Relaxed structures from a DFT study of B2O3 (P3121)

They can include metastable forms and reference structures, such as a clean host or a free molecule. Learned potentials proposed many of the starting structures, and made any amorphous part.

A crystal (B2O3), relaxed in rev-vdW-DF2:
{"group": "P3_121", "cell": {"a": 4.357, "c": 8.355}, "sites": [["B", "6c", 0.164, 0.3968, 0.8918], ["O", "3a", 0, 0.8441, "2/3"], ["O", "6c", 0.1492, 0.5493, 0.4613]]}

A crystal (B2O3), relaxed in rev-vdW-DF2:
{"group": "Cmc2_1", "cell": {"a": 7.832, "b": 4.623, "c": 4.149}, "sites": [["B", "8b", 0.1646, 0.1604, 0.9323], ["O", "4a", 0, 0.25, 0.0018], ["O", "8b", 0.2076, 0.131, 0.5806]]}
